Relaxed structures from a DFT study of these cases:
- the etch step (*Si)2(*SiH)SiH + F2(g) → (*Si)2SiHF + *SiHF (F2 breaking the Si-Si dimer bond; doped with As; As in place of a subsurface Si, two bonds from the site) on Si(100)-(2×1), with one H on each dimer atom
- the etch step F2(g) → F (on a further Si) + F (on its neighbour Si), with the surface's Si-Si parted (the first reaction of F2 near the Si-Si dimer bond of (*Si)2(*SiH)SiH; doped with As; As in place of a subsurface Si, two bonds from the site) on Si(100)-(2×1), with one H on each dimer atom

They can include metastable forms and reference structures, such as a clean host or a free molecule. Learned potentials proposed many of the starting structures, and made any amorphous part.

A slab (AsH24Si55), relaxed in r2SCAN+rVV10 with the first 32 atoms held:
80
Lattice="10.8715 0 0 0 10.8715 0 0 0 22.5" pbc="T T F"
H 0.806 0.806 6.005
H 6.239 0.804 6
H 1.912 1.912 6.005
H 7.35 1.914 6
H 3.524 3.524 6.005
H 8.957 3.522 6
H 4.63 4.63 6.005
H 10.068 4.632 6
H 0.804 6.239 6
H 6.242 6.242 6.005
H 7.348 7.348 6.005
H 1.914 7.35 6
H 3.522 8.957 6
H 8.959 8.959 6.005
H 4.632 10.068 6
H 10.066 10.066 6.005
Si 0 0 6.928
Si 5.436 0 6.928
Si 2.718 2.718 6.928
Si 8.154 2.718 6.928
Si 0 5.436 6.928
Si 5.436 5.436 6.928
Si 2.718 8.154 6.928
Si 8.154 8.154 6.928
Si 4.077 1.359 8.287
Si 9.513 1.359 8.287
Si 1.359 4.077 8.287
Si 6.795 4.077 8.287
Si 4.077 6.795 8.287
Si 9.513 6.795 8.287
Si 1.359 9.513 8.287
Si 6.795 9.513 8.287
Si 8.134 0.02 9.638
Si 5.467 2.687 9.636
Si 10.851 2.738 9.638
Si 8.185 5.404 9.636
Si 2.687 5.467 9.636
Si 0.02 8.134 9.638
Si 5.404 8.185 9.636
Si 2.737 10.851 9.638
Si 1.351 1.351 10.915
Si 4.016 4.016 10.885
Si 6.855 6.855 10.885
Si 9.52 9.52 10.915
Si 6.796 1.352 11.076
Si 9.519 4.076 11.076
Si 1.352 6.796 11.076
Si 4.075 9.52 11.076
Si 0 0 12.218
Si 2.697 2.698 12.23
As 5.435 5.435 12.161
Si 8.174 8.174 12.23
Si 5.435 0 12.472
Si 8.161 2.71 12.453
Si 0 5.436 12.472
Si 2.71 8.161 12.454
Si 9.591 1.28 13.717
Si 3.992 1.427 13.708
Si 1.427 3.992 13.708
Si 6.729 4.142 13.712
Si 4.143 6.729 13.712
Si 9.444 6.879 13.708
Si 6.88 9.444 13.708
Si 1.28 9.591 13.717
Si 2.206 0.508 14.922
Si 0.508 2.206 14.922
Si 4.916 3.224 14.89
Si 3.224 4.916 14.89
Si 7.647 5.955 14.889
Si 5.955 7.647 14.889
Si 10.363 8.665 14.922
Si 8.664 10.364 14.922
H 2.595 0.13 16.313
H 0.13 2.595 16.314
H 5.349 2.872 16.275
H 2.872 5.348 16.275
H 7.999 5.523 16.275
H 5.522 7.999 16.274
H 10.74 8.277 16.314
H 8.275 10.742 16.313

A slab (AsH24Si55), relaxed in r2SCAN+rVV10 with the first 32 atoms held:
80
Lattice="10.8715 0 0 0 10.8715 0 0 0 25" pbc="T T F"
H 0.806 0.806 6.005
H 6.239 0.804 6
H 1.912 1.912 6.005
H 7.35 1.914 6
H 3.524 3.524 6.005
H 8.957 3.522 6
H 4.63 4.63 6.005
H 10.068 4.632 6
H 0.804 6.239 6
H 6.242 6.242 6.005
H 7.348 7.348 6.005
H 1.914 7.35 6
H 3.522 8.957 6
H 8.959 8.959 6.005
H 4.632 10.068 6
H 10.066 10.066 6.005
Si 0 0 6.928
Si 5.436 0 6.928
Si 2.718 2.718 6.928
Si 8.154 2.718 6.928
Si 0 5.436 6.928
Si 5.436 5.436 6.928
Si 2.718 8.154 6.928
Si 8.154 8.154 6.928
Si 4.077 1.359 8.287
Si 9.513 1.359 8.287
Si 1.359 4.077 8.287
Si 6.795 4.077 8.287
Si 4.077 6.795 8.287
Si 9.513 6.795 8.287
Si 1.359 9.513 8.287
Si 6.795 9.513 8.287
Si 8.134 0.02 9.638
Si 5.467 2.687 9.636
Si 10.851 2.738 9.638
Si 8.185 5.404 9.636
Si 2.687 5.467 9.636
Si 0.02 8.134 9.638
Si 5.404 8.185 9.636
Si 2.737 10.851 9.638
Si 1.351 1.351 10.915
Si 4.016 4.016 10.885
Si 6.855 6.855 10.885
Si 9.52 9.52 10.915
Si 6.796 1.352 11.076
Si 9.519 4.076 11.076
Si 1.352 6.796 11.076
Si 4.075 9.52 11.076
Si 0 0 12.218
Si 2.697 2.698 12.23
As 5.435 5.435 12.161
Si 8.174 8.174 12.23
Si 5.435 0 12.472
Si 8.161 2.71 12.453
Si 0 5.436 12.472
Si 2.71 8.161 12.454
Si 9.591 1.28 13.717
Si 3.992 1.427 13.708
Si 1.427 3.992 13.708
Si 6.729 4.142 13.712
Si 4.143 6.729 13.712
Si 9.444 6.879 13.708
Si 6.88 9.444 13.708
Si 1.28 9.591 13.717
Si 2.206 0.508 14.922
Si 0.508 2.206 14.922
Si 4.916 3.224 14.89
Si 3.224 4.916 14.89
Si 7.647 5.955 14.889
Si 5.955 7.647 14.889
Si 10.363 8.665 14.922
Si 8.664 10.364 14.922
H 2.595 0.13 16.313
H 0.13 2.594 16.314
H 5.349 2.872 16.275
H 2.872 5.348 16.275
H 7.999 5.523 16.275
H 5.522 7.999 16.274
H 10.74 8.277 16.314
H 8.275 10.742 16.313

A slab (AsH24Si55), relaxed in r2SCAN+rVV10 with the first 32 atoms held:
80
Lattice="10.8715 0 0 0 10.8715 0 0 0 27.5" pbc="T T F"
H 0.806 0.806 6.005
H 6.239 0.804 6
H 1.912 1.912 6.005
H 7.35 1.914 6
H 3.524 3.524 6.005
H 8.957 3.522 6
H 4.63 4.63 6.005
H 10.068 4.632 6
H 0.804 6.239 6
H 6.242 6.242 6.005
H 7.348 7.348 6.005
H 1.914 7.35 6
H 3.522 8.957 6
H 8.959 8.959 6.005
H 4.632 10.068 6
H 10.066 10.066 6.005
Si 0 0 6.928
Si 5.436 0 6.928
Si 2.718 2.718 6.928
Si 8.154 2.718 6.928
Si 0 5.436 6.928
Si 5.436 5.436 6.928
Si 2.718 8.154 6.928
Si 8.154 8.154 6.928
Si 4.077 1.359 8.287
Si 9.513 1.359 8.287
Si 1.359 4.077 8.287
Si 6.795 4.077 8.287
Si 4.077 6.795 8.287
Si 9.513 6.795 8.287
Si 1.359 9.513 8.287
Si 6.795 9.513 8.287
Si 8.134 0.02 9.638
Si 5.467 2.687 9.636
Si 10.851 2.738 9.638
Si 8.185 5.404 9.636
Si 2.687 5.467 9.636
Si 0.02 8.134 9.638
Si 5.404 8.185 9.636
Si 2.737 10.851 9.638
Si 1.351 1.351 10.915
Si 4.016 4.016 10.885
Si 6.855 6.855 10.885
Si 9.52 9.52 10.915
Si 6.796 1.352 11.076
Si 9.519 4.076 11.076
Si 1.352 6.796 11.076
Si 4.075 9.52 11.076
Si 0 0 12.218
Si 2.697 2.698 12.23
As 5.435 5.435 12.161
Si 8.174 8.174 12.23
Si 5.435 0 12.472
Si 8.161 2.71 12.453
Si 0 5.436 12.472
Si 2.71 8.161 12.454
Si 9.591 1.28 13.717
Si 3.992 1.427 13.708
Si 1.427 3.992 13.708
Si 6.729 4.142 13.712
Si 4.143 6.729 13.712
Si 9.444 6.879 13.708
Si 6.88 9.444 13.708
Si 1.28 9.591 13.717
Si 2.206 0.508 14.922
Si 0.508 2.206 14.922
Si 4.916 3.224 14.89
Si 3.224 4.916 14.89
Si 7.647 5.955 14.889
Si 5.955 7.647 14.889
Si 10.363 8.665 14.922
Si 8.664 10.364 14.922
H 2.595 0.13 16.313
H 0.13 2.594 16.314
H 5.349 2.872 16.274
H 2.872 5.348 16.275
H 7.999 5.522 16.274
H 5.522 7.999 16.274
H 10.739 8.277 16.314
H 8.275 10.742 16.313

A slab (AsF2H24Si55), relaxed in r2SCAN+rVV10 with the first 32 atoms held:
82
Lattice="10.8715 0 0 0 10.8715 0 0 0 22.5" pbc="T T F"
H 0.806 0.806 6.005
H 6.239 0.804 6
H 1.912 1.912 6.005
H 7.35 1.914 6
H 3.524 3.524 6.005
H 8.957 3.522 6
H 4.63 4.63 6.005
H 10.068 4.632 6
H 0.804 6.239 6
H 6.242 6.242 6.005
H 7.348 7.348 6.005
H 1.914 7.35 6
H 3.522 8.957 6
H 8.959 8.959 6.005
H 4.632 10.068 6
H 10.066 10.066 6.005
Si 0 0 6.928
Si 5.436 0 6.928
Si 2.718 2.718 6.928
Si 8.154 2.718 6.928
Si 0 5.436 6.928
Si 5.436 5.436 6.928
Si 2.718 8.154 6.928
Si 8.154 8.154 6.928
Si 4.077 1.359 8.287
Si 9.513 1.359 8.287
Si 1.359 4.077 8.287
Si 6.795 4.077 8.287
Si 4.077 6.795 8.287
Si 9.513 6.795 8.287
Si 1.359 9.513 8.287
Si 6.795 9.513 8.287
Si 2.73 0 9.637
Si 8.134 0.02 9.638
Si 0 2.73 9.637
Si 5.473 2.683 9.637
Si 8.167 5.41 9.635
Si 2.683 5.473 9.637
Si 0.021 8.134 9.638
Si 5.409 8.167 9.635
Si 4.019 4.019 10.877
Si 6.825 6.825 10.926
Si 9.521 9.521 10.914
Si 1.384 1.385 10.958
Si 9.523 4.076 11.032
Si 4.075 9.522 11.032
Si 6.8 1.35 11.08
Si 1.351 6.8 11.081
Si 0.009 0.009 12.214
As 5.394 5.395 12.237
Si 8.166 8.166 12.227
Si 2.743 2.743 12.294
Si 8.195 2.715 12.42
Si 10.845 5.429 12.441
Si 2.716 8.194 12.421
Si 5.43 10.844 12.44
Si 9.598 1.283 13.709
Si 4.014 1.384 13.714
Si 1.385 4.013 13.717
Si 6.791 4.119 13.721
Si 4.119 6.791 13.724
Si 9.439 6.875 13.7
Si 6.875 9.438 13.7
Si 1.282 9.598 13.709
Si 2.204 0.501 14.937
Si 0.502 2.203 14.938
Si 7.655 5.959 14.912
Si 5.961 7.655 14.913
Si 10.361 8.667 14.906
Si 8.665 10.362 14.906
Si 5.585 2.558 14.978
Si 2.544 5.599 14.978
H 1.558 6.658 15.347
H 6.637 1.581 15.391
H 2.589 0.112 16.324
H 0.112 2.587 16.325
F 4.996 3.173 16.334
H 8.022 5.537 16.294
H 5.54 8.021 16.296
H 10.723 8.295 16.304
H 8.292 10.726 16.303
F 3.124 5.044 16.363
